Relaxed structures from a DFT study of Ti(OiPr)4 adsorbed on TiN(111), with a full layer of O in the places of the next N

They can include metastable forms and reference structures, such as a clean host or a free molecule. Learned potentials proposed many of the starting structures, and made any amorphous part.

A slab (C12H28N57O42Ti77), relaxed in r2SCAN+rVV10 with the first 76 atoms held:
216
Lattice="13.0203 0 0 -6.5102 11.2759 0 0 0 33" pbc="T T F"
O 1.713 0.198 5
O 6.853 0.791 5
O 11.992 1.385 5
O 4.112 1.978 5
O 9.251 2.572 5
O 1.371 3.165 5
O 6.51 3.759 5
O -1.371 4.352 5
O 3.769 4.946 5
O 8.909 5.539 5
O 1.028 6.133 5
O 6.168 6.726 5
O -1.713 7.319 5
O 3.426 7.913 5
O -4.454 8.506 5
O 0.685 9.1 5
O 5.825 9.693 5
O -2.056 10.287 5
O 3.084 10.88 5
Ti 3.426 0.396 5.95
Ti 8.566 0.989 5.95
Ti 0.685 1.583 5.95
Ti 5.825 2.176 5.95
Ti 10.964 2.769 5.95
Ti 3.084 3.363 5.95
Ti 8.223 3.957 5.95
Ti 0.343 4.55 5.95
Ti 5.482 5.143 5.95
Ti -2.398 5.737 5.95
Ti 2.741 6.33 5.95
Ti 7.881 6.924 5.95
Ti 0 7.517 5.95
Ti 5.14 8.111 5.95
Ti -2.741 8.704 5.95
Ti 2.398 9.298 5.95
Ti -5.482 9.891 5.95
Ti -0.343 10.485 5.95
Ti 4.797 11.078 5.95
N 0 0 7.17
N 5.14 0.594 7.17
N 10.279 1.187 7.17
N 2.398 1.78 7.17
N 7.538 2.374 7.17
N -0.343 2.967 7.17
N 4.797 3.561 7.17
N 9.937 4.154 7.17
N 2.056 4.748 7.17
N 7.195 5.341 7.17
N -0.685 5.935 7.17
N 4.454 6.528 7.17
N -3.426 7.122 7.17
N 1.713 7.715 7.17
N 6.853 8.309 7.17
N -1.028 8.902 7.17
N 4.112 9.495 7.17
N -3.769 10.089 7.17
N 1.371 10.682 7.17
Ti 1.713 0.198 8.389
Ti 6.853 0.791 8.389
Ti 11.992 1.385 8.389
Ti 4.112 1.978 8.389
Ti 9.251 2.572 8.389
Ti 1.371 3.165 8.389
Ti 6.51 3.759 8.389
Ti -1.371 4.352 8.389
Ti 3.769 4.946 8.389
Ti 8.909 5.539 8.389
Ti 1.028 6.133 8.389
Ti 6.168 6.726 8.389
Ti -1.713 7.319 8.389
Ti 3.426 7.913 8.389
Ti -4.454 8.506 8.389
Ti 0.685 9.1 8.389
Ti 5.825 9.693 8.389
Ti -2.056 10.287 8.389
Ti 3.084 10.88 8.389
N 3.436 0.402 9.609
N 8.557 0.993 9.612
N 0.668 1.579 9.597
N 5.826 2.175 9.609
N 10.962 2.77 9.607
N 3.093 3.363 9.611
N 8.219 3.948 9.613
N 0.347 4.548 9.61
N 5.484 5.133 9.61
N -2.403 5.732 9.611
N 2.742 6.328 9.607
N 7.888 6.939 9.597
N -0.001 7.522 9.611
N 5.138 8.104 9.61
N -2.739 8.704 9.606
N 2.41 9.284 9.598
N -5.474 9.891 9.61
N -0.347 10.492 9.613
N 4.792 11.084 9.611
Ti 10.251 1.197 10.824
Ti 2.359 1.776 10.782
Ti -0.351 2.966 10.813
Ti 9.923 4.141 10.832
Ti 2.068 4.743 10.829
Ti 7.213 5.378 10.785
Ti -0.686 5.933 10.792
Ti 4.462 6.501 10.817
Ti -3.421 7.129 10.818
Ti 1.72 7.707 10.816
Ti 6.849 8.313 10.816
Ti -1.031 8.918 10.829
Ti 4.122 9.496 10.814
Ti -3.744 10.108 10.818
Ti 1.394 10.646 10.784
Ti 6.509 11.266 10.812
Ti 5.157 0.632 10.877
Ti 7.497 2.368 10.875
Ti 4.825 3.526 10.872
N 1.706 0.203 12.047
N 6.883 0.748 12.022
N 4.063 1.972 12.017
N 1.366 3.156 12.049
N 6.532 3.804 12.018
N 11.984 1.384 12.057
N 9.257 2.569 12.058
N -1.372 4.353 12.06
N 3.767 4.949 12.053
N 8.903 5.547 12.056
N 1.028 6.127 12.057
N 6.179 6.727 12.055
N -1.712 7.317 12.057
N 3.43 7.905 12.058
N -4.449 8.509 12.058
N 0.697 9.102 12.051
N 5.824 9.692 12.06
N -2.056 10.28 12.054
N 3.081 10.869 12.054
Ti 3.439 0.423 13.205
Ti 8.534 0.985 13.219
Ti 3.105 3.33 13.212
Ti 8.189 3.946 13.214
Ti 5.504 5.115 13.21
Ti -0.328 10.506 13.22
Ti 0.719 1.593 13.308
Ti 10.934 2.761 13.345
Ti 0.35 4.551 13.294
Ti -2.397 5.73 13.3
Ti 2.766 6.305 13.339
Ti 7.873 6.885 13.333
Ti -0.002 7.512 13.279
Ti 5.138 8.104 13.294
Ti -2.731 8.734 13.329
Ti 2.379 9.324 13.327
Ti -5.475 9.882 13.283
Ti 4.804 11.08 13.298
O 0.005 0.002 14.231
O 10.287 1.181 14.228
O 2.401 1.781 14.238
O -0.349 2.959 14.227
O 9.943 4.156 14.226
O 2.053 4.748 14.224
O -0.686 5.934 14.232
O 4.455 6.528 14.229
O -3.424 7.129 14.233
O 1.722 7.71 14.223
O 6.858 8.306 14.232
O -1.025 8.891 14.223
O 4.109 9.492 14.23
O -3.773 10.087 14.226
O 1.369 10.681 14.245
O 7.192 5.333 14.253
O 5.119 0.559 14.391
O 7.569 2.375 14.378
O 4.78 3.578 14.357
Ti 5.822 2.166 14.821
H 1.774 0.355 15.914
H 0.854 8.968 16.22
H 6.481 4.03 16.353
H -1.506 7.987 16.495
O 5.719 2.144 16.747
H -4.073 9.49 16.924
C 1.771 0.258 16.997
H 4.107 4.233 17.008
H 7.195 9.689 16.962
H -0.281 0.839 17.185
C 6.113 3.485 17.235
H 0.858 2.186 17.285
C 0.938 9.038 17.303
O 3.046 0.749 17.432
C -4.884 10.072 17.362
O -1.009 10.412 17.449
H 1.574 9.891 17.547
C 0.691 1.148 17.575
C -1.368 8.044 17.576
H 8.087 2.807 17.747
H 1.416 8.128 17.67
Ti 4.77 0.708 17.751
C 4.887 4.188 17.769
H -0.94 7.1 17.919
C -0.436 9.19 17.921
H 5.146 5.21 18.05
H -2.342 8.177 18.05
C 7.25 3.326 18.215
H -4.885 9.939 18.448
H 7.594 4.313 18.53
H 0.673 1.078 18.666
H 4.505 3.672 18.653
H -0.348 9.286 19.012
H 6.923 2.769 19.095
O 4.965 1.096 19.487
H 3.245 1.901 20.252
H -3.39 10.711 20.405
C 4.117 1.335 20.607
C 3.654 0.004 21.169
H 5.213 3.107 21.181
H -1.998 10.696 21.505
C 4.886 2.164 21.62
H 2.983 0.159 22.016
H 5.766 1.615 21.959
H 4.257 2.385 22.483

The free adsorbate (C12H28O4Ti), relaxed in r2SCAN+rVV10:
45
C12H28O4Ti
Ti 0.316 -0.519 -0.616
C -2.709 1.8 -1.636
C -1.306 2.068 -1.119
C -1.269 3.191 -0.097
O -0.796 0.893 -0.528
H -2.698 0.985 -2.36
H -3.364 1.519 -0.808
H -3.12 2.689 -2.119
H -0.657 2.333 -1.966
H -1.889 2.932 0.764
H -0.248 3.359 0.249
H -1.645 4.12 -0.53
C -0.894 -3.979 -0.252
C -1.467 -2.917 -1.175
C -2.732 -2.287 -0.612
O -0.494 -1.923 -1.422
H 0.011 -4.409 -0.682
H -0.637 -3.535 0.713
H -1.617 -4.781 -0.087
H -1.701 -3.374 -2.146
H -3.103 -1.51 -1.282
H -3.513 -3.037 -0.479
H -2.524 -1.83 0.36
C -0.851 -0.734 2.826
C 0.61 -0.572 2.439
C 1.11 0.842 2.685
O 0.787 -0.915 1.079
H -0.998 -0.511 3.884
H -1.466 -0.051 2.236
H -1.185 -1.755 2.639
H 1.218 -1.276 3.024
H 0.519 1.548 2.096
H 2.157 0.934 2.395
H 1.018 1.107 3.74
C 3.936 -0.109 -0.642
C 2.961 0.654 -1.522
C 2.7 2.061 -1.006
O 1.744 -0.058 -1.623
H 4.898 0.405 -0.593
H 4.098 -1.113 -1.036
H 3.534 -0.199 0.37
H 3.37 0.718 -2.539
H 3.623 2.644 -0.981
H 1.982 2.575 -1.646
H 2.291 2.018 0.007

A slab (C12H28N57O42Ti77), relaxed in rev-vdW-DF2 with the first 76 atoms held:
216
Lattice="13.0385 0 0 -6.5193 11.2917 0 0 0 33.0462" pbc="T T F"
O 1.715 0.198 5.007
O 6.863 0.792 5.007
O 12.009 1.387 5.007
O 4.118 1.981 5.007
O 9.264 2.576 5.007
O 1.373 3.169 5.007
O 6.519 3.764 5.007
O -1.373 4.358 5.007
O 3.774 4.953 5.007
O 8.921 5.547 5.007
O 1.029 6.142 5.007
O 6.177 6.735 5.007
O -1.715 7.329 5.007
O 3.431 7.924 5.007
O -4.46 8.518 5.007
O 0.686 9.113 5.007
O 5.833 9.707 5.007
O -2.059 10.301 5.007
O 3.088 10.895 5.007
Ti 3.431 0.397 5.958
Ti 8.578 0.99 5.958
Ti 0.686 1.585 5.958
Ti 5.833 2.179 5.958
Ti 10.979 2.773 5.958
Ti 3.088 3.368 5.958
Ti 8.234 3.962 5.958
Ti 0.344 4.556 5.958
Ti 5.49 5.15 5.958
Ti -2.401 5.745 5.958
Ti 2.745 6.339 5.958
Ti 7.892 6.934 5.958
Ti 0 7.527 5.958
Ti 5.147 8.122 5.958
Ti -2.745 8.716 5.958
Ti 2.401 9.311 5.958
Ti -5.49 9.905 5.958
Ti -0.344 10.5 5.958
Ti 4.804 11.094 5.958
N 0 0 7.18
N 5.147 0.595 7.18
N 10.293 1.189 7.18
N 2.401 1.782 7.18
N 7.549 2.377 7.18
N -0.344 2.971 7.18
N 4.804 3.566 7.18
N 9.951 4.16 7.18
N 2.059 4.755 7.18
N 7.205 5.348 7.18
N -0.686 5.943 7.18
N 4.46 6.537 7.18
N -3.431 7.132 7.18
N 1.715 7.726 7.18
N 6.863 8.321 7.18
N -1.029 8.915 7.18
N 4.118 9.508 7.18
N -3.774 10.103 7.18
N 1.373 10.697 7.18
Ti 1.715 0.198 8.401
Ti 6.863 0.792 8.401
Ti 12.009 1.387 8.401
Ti 4.118 1.981 8.401
Ti 9.264 2.576 8.401
Ti 1.373 3.169 8.401
Ti 6.519 3.764 8.401
Ti -1.373 4.358 8.401
Ti 3.774 4.953 8.401
Ti 8.921 5.547 8.401
Ti 1.029 6.142 8.401
Ti 6.177 6.735 8.401
Ti -1.715 7.329 8.401
Ti 3.431 7.924 8.401
Ti -4.46 8.518 8.401
Ti 0.686 9.113 8.401
Ti 5.833 9.707 8.401
Ti -2.059 10.301 8.401
Ti 3.088 10.895 8.401
N 3.423 0.399 9.623
N 8.559 0.988 9.611
N 0.686 1.585 9.619
N 5.831 2.179 9.621
N 10.987 2.773 9.622
N 3.084 3.359 9.624
N 8.238 3.96 9.624
N 0.345 4.547 9.621
N 5.487 5.146 9.625
N -2.401 5.743 9.62
N 2.753 6.357 9.611
N 7.889 6.938 9.625
N 0 7.522 9.624
N 5.149 8.123 9.621
N -2.733 8.701 9.611
N 2.409 9.312 9.625
N -5.493 9.911 9.625
N -0.348 10.504 9.627
N 4.812 11.099 9.621
Ti 5.118 0.602 10.842
Ti 10.252 1.186 10.795
Ti 7.538 2.375 10.836
Ti 4.789 3.554 10.847
Ti 9.962 4.155 10.841
Ti 2.077 4.792 10.794
Ti 7.206 5.348 10.819
Ti -0.679 5.918 10.832
Ti 4.465 6.547 10.835
Ti -3.425 7.122 10.832
Ti 1.713 7.733 10.833
Ti 6.86 8.336 10.849
Ti -1.022 8.911 10.833
Ti 4.14 9.528 10.839
Ti -3.748 10.065 10.796
Ti 1.369 10.692 10.832
Ti 0.018 0.037 10.881
Ti 2.362 1.774 10.88
Ti -0.318 2.939 10.886
N 1.752 0.147 12.018
N 11.958 1.384 12.021
N 1.391 3.217 12.021
N 6.853 0.791 12.078
N 4.117 1.976 12.071
N 9.262 2.566 12.067
N 6.515 3.762 12.078
N -1.371 4.357 12.063
N 3.767 4.957 12.068
N 8.918 5.545 12.074
N 1.038 6.141 12.068
N 6.176 6.736 12.079
N -1.711 7.326 12.073
N 3.437 7.929 12.077
N -4.451 8.521 12.072
N 0.687 9.114 12.08
N 5.837 9.706 12.07
N -2.065 10.292 12.073
N 3.084 10.903 12.068
Ti 3.384 0.402 13.246
Ti 11 2.741 13.23
Ti 3.034 3.343 13.218
Ti 0.366 4.53 13.231
Ti -5.483 9.952 13.246
Ti 4.842 11.137 13.216
Ti 8.617 0.994 13.338
Ti 8.245 3.963 13.313
Ti 5.488 5.138 13.314
Ti -2.386 5.725 13.313
Ti 2.739 6.301 13.338
Ti 7.887 6.936 13.318
Ti -0.007 7.519 13.319
Ti 5.159 8.147 13.349
Ti -2.771 8.743 13.348
Ti 2.417 9.304 13.318
Ti -0.341 10.507 13.319
Ti 5.805 2.173 13.354
O 9.954 4.155 14.249
O 5.138 0.591 14.258
O 10.304 1.191 14.27
O 7.544 2.37 14.259
O 4.795 3.563 14.257
O 2.053 4.745 14.269
O 7.206 5.347 14.264
O -0.684 5.937 14.253
O 4.458 6.541 14.261
O -3.422 7.126 14.262
O 1.719 7.721 14.26
O 6.867 8.325 14.257
O -1.034 8.908 14.261
O 4.121 9.515 14.257
O -3.781 10.109 14.275
O 1.377 10.7 14.262
O 0.034 0.038 14.36
O 2.353 1.76 14.363
O -0.34 2.964 14.396
Ti 0.656 1.622 15.095
H 3.244 3.319 15.978
H 4.816 10.904 15.968
H -1.654 4.681 16.124
O -0.571 1.118 16.797
O 1.475 2.657 16.798
H 9.16 5.444 16.93
H -1.806 7.023 16.939
H 9.829 1.25 17.028
C 2.827 3.197 16.983
H 2.087 5.226 17.031
C 5.049 11.263 16.975
H 3.697 1.228 17.208
C -1.819 4.889 17.191
H 6.692 9.871 17.191
H 9.398 3.715 17.253
H -0.204 6.335 17.271
C 9.746 4.723 17.518
C -1.27 6.264 17.528
C 10.29 0.457 17.633
C 2.716 4.561 17.64
C 3.658 2.185 17.75
H 3.715 5.014 17.715
C 5.786 10.176 17.735
H 3.055 10.916 17.7
H 4.69 2.556 17.845
H 5.138 9.292 17.825
O -1.06 3.888 17.916
Ti 0.003 2.483 17.951
H 9.561 4.902 18.589
H -1.402 6.487 18.599
H 10.478 0.833 18.654
H 2.295 4.486 18.657
H 6.066 10.514 18.747
H 3.25 2.014 18.759
O 0.38 1.98 19.63
H 11.105 2.847 20.727
H 0.104 4.428 20.742
C 0.137 2.28 21.008
H 11.349 1.107 21.065
H 1.725 3.758 21.09
C 11.691 2.122 21.312
C 0.656 3.676 21.327
H 0.713 1.533 21.585
H 11.498 2.3 22.38
H 0.521 3.899 22.396

A slab (C12H28N57O42Ti77), relaxed in vdW-DF2 with the first 76 atoms held:
216
Lattice="13.3432 0 0 -6.6716 11.5556 0 0 0 33.8184" pbc="T T F"
O 1.756 0.203 5.124
O 7.023 0.811 5.124
O 12.289 1.419 5.124
O 4.214 2.027 5.124
O 9.48 2.636 5.124
O 1.405 3.243 5.124
O 6.671 3.852 5.124
O -1.405 4.46 5.124
O 3.862 5.069 5.124
O 9.13 5.676 5.124
O 1.054 6.285 5.124
O 6.321 6.893 5.124
O -1.756 7.5 5.124
O 3.511 8.109 5.124
O -4.564 8.717 5.124
O 0.702 9.326 5.124
O 5.97 9.933 5.124
O -2.107 10.542 5.124
O 3.16 11.15 5.124
Ti 3.511 0.406 6.098
Ti 8.778 1.014 6.098
Ti 0.702 1.622 6.098
Ti 5.97 2.23 6.098
Ti 11.236 2.838 6.098
Ti 3.16 3.446 6.098
Ti 8.427 4.055 6.098
Ti 0.351 4.663 6.098
Ti 5.618 5.271 6.098
Ti -2.457 5.879 6.098
Ti 2.809 6.487 6.098
Ti 8.076 7.096 6.098
Ti 0 7.703 6.098
Ti 5.267 8.312 6.098
Ti -2.809 8.92 6.098
Ti 2.458 9.529 6.098
Ti -5.618 10.136 6.098
Ti -0.352 10.745 6.098
Ti 4.916 11.353 6.098
N 0 0 7.348
N 5.268 0.609 7.348
N 10.534 1.216 7.348
N 2.458 1.824 7.348
N 7.725 2.433 7.348
N -0.352 3.041 7.348
N 4.916 3.649 7.348
N 10.183 4.257 7.348
N 2.107 4.866 7.348
N 7.373 5.473 7.348
N -0.702 6.082 7.348
N 4.564 6.69 7.348
N -3.511 7.299 7.348
N 1.756 7.906 7.348
N 7.023 8.515 7.348
N -1.054 9.123 7.348
N 4.214 9.73 7.348
N -3.862 10.339 7.348
N 1.405 10.947 7.348
Ti 1.756 0.203 8.597
Ti 7.023 0.811 8.597
Ti 12.289 1.419 8.597
Ti 4.214 2.027 8.597
Ti 9.48 2.636 8.597
Ti 1.405 3.243 8.597
Ti 6.671 3.852 8.597
Ti -1.405 4.46 8.597
Ti 3.862 5.069 8.597
Ti 9.13 5.676 8.597
Ti 1.054 6.285 8.597
Ti 6.321 6.893 8.597
Ti -1.756 7.5 8.597
Ti 3.511 8.109 8.597
Ti -4.564 8.717 8.597
Ti 0.702 9.326 8.597
Ti 5.97 9.933 8.597
Ti -2.107 10.542 8.597
Ti 3.16 11.15 8.597
N 3.502 0.407 9.847
N 8.757 1.012 9.836
N 0.701 1.623 9.841
N 5.965 2.231 9.846
N 11.243 2.839 9.846
N 3.157 3.438 9.848
N 0.355 4.652 9.844
N -2.457 5.876 9.845
N 2.817 6.508 9.837
N 0 7.695 9.849
N 5.269 8.315 9.846
N -2.796 8.903 9.835
N -5.621 10.141 9.85
N 4.924 11.36 9.846
N 8.431 4.05 9.851
N 5.613 5.268 9.853
N 8.075 7.104 9.852
N 2.468 9.532 9.851
N -0.359 10.75 9.853
Ti 10.481 1.216 11.042
Ti 2.133 4.912 11.044
Ti -3.83 10.291 11.049
Ti 0.025 0.052 11.146
Ti 5.225 0.624 11.092
Ti 2.401 1.81 11.143
Ti 7.7 2.429 11.094
Ti 4.895 3.636 11.105
Ti 10.198 4.253 11.1
Ti 7.378 5.476 11.056
Ti -0.689 6.042 11.081
Ti 4.573 6.712 11.09
Ti -3.5 7.284 11.086
Ti 1.748 7.924 11.087
Ti 7.015 8.536 11.107
Ti -1.042 9.114 11.089
Ti 4.247 9.761 11.092
Ti 1.396 10.94 11.082
Ti -0.317 2.997 11.155
N 1.8 0.139 12.286
N 12.221 1.415 12.288
N 9.478 2.623 12.349
N 1.431 3.307 12.288
N -1.402 4.459 12.345
N 3.85 5.077 12.35
N 1.066 6.283 12.348
N -1.747 7.49 12.346
N 3.154 11.164 12.348
N 7.005 0.811 12.353
N 4.213 2.022 12.354
N 6.667 3.853 12.354
N 9.125 5.673 12.352
N 6.322 6.895 12.356
N 3.522 8.122 12.352
N -4.548 8.723 12.354
N 0.703 9.326 12.357
N 5.973 9.933 12.354
N -2.118 10.528 12.353
Ti 11.277 2.812 13.54
Ti 3.091 3.4 13.522
Ti 0.365 4.622 13.541
Ti 4.975 11.404 13.519
Ti 3.447 0.429 13.552
Ti 8.446 4.067 13.628
Ti 5.621 5.25 13.613
Ti -2.435 5.863 13.641
Ti 8.066 7.094 13.621
Ti -0.008 7.697 13.631
Ti 2.465 9.518 13.623
Ti -5.628 10.207 13.552
Ti -0.341 10.748 13.607
Ti 8.843 1.016 13.686
Ti 5.939 2.212 13.722
Ti 2.793 6.423 13.682
Ti 5.273 8.342 13.715
Ti -2.852 8.968 13.715
O 5.259 0.611 14.569
O 10.539 1.223 14.586
O 7.715 2.422 14.567
O 4.915 3.641 14.564
O 10.186 4.259 14.559
O 2.103 4.858 14.587
O 7.375 5.472 14.57
O -0.701 6.078 14.561
O 4.56 6.702 14.571
O -3.497 7.299 14.569
O 1.763 7.897 14.564
O 7.019 8.517 14.565
O -1.069 9.111 14.567
O 4.218 9.734 14.568
O -3.868 10.343 14.595
O 1.412 10.96 14.567
O 0.04 0.053 14.686
O 2.39 1.797 14.681
O -0.334 3.019 14.719
Ti 0.671 1.66 15.462
H 3.316 3.331 16.379
H 4.89 11.257 16.36
H -1.577 4.76 16.527
O -0.584 1.17 17.192
O 1.527 2.685 17.196
H 9.546 5.618 17.29
H -1.652 7.144 17.273
C 11.786 0.044 17.364
H 10.102 1.403 17.4
C 2.912 3.227 17.38
H 2.193 5.27 17.424
H 3.761 1.249 17.632
C -1.749 5.013 17.572
H -0.086 6.41 17.627
H 6.694 10.137 17.617
H 9.732 3.901 17.654
C 10.104 4.899 17.895
C -1.148 6.386 17.878
C 10.511 0.591 18.004
C 2.815 4.608 18.029
H 3.814 5.046 18.094
C 5.798 10.476 18.143
H 3.091 11.352 18.052
C 3.737 2.205 18.16
H 4.766 2.564 18.249
H 5.115 9.627 18.223
Ti 0.029 2.54 18.377
O -1.018 3.993 18.358
H -1.274 6.636 18.936
H 10.694 0.952 19.022
H 2.402 4.546 19.043
H 9.921 5.106 18.953
H 3.331 2.049 19.164
H 6.075 10.801 19.15
O 0.407 1.993 20.069
H 11.403 2.694 21.275
H 0.015 4.416 21.262
H 11.769 0.977 21.546
C 0.178 2.261 21.482
H 1.671 3.84 21.549
C 12.047 1.997 21.817
C 0.622 3.692 21.813
H 0.81 1.546 22.02
H 11.875 2.128 22.889
H 0.507 3.885 22.882
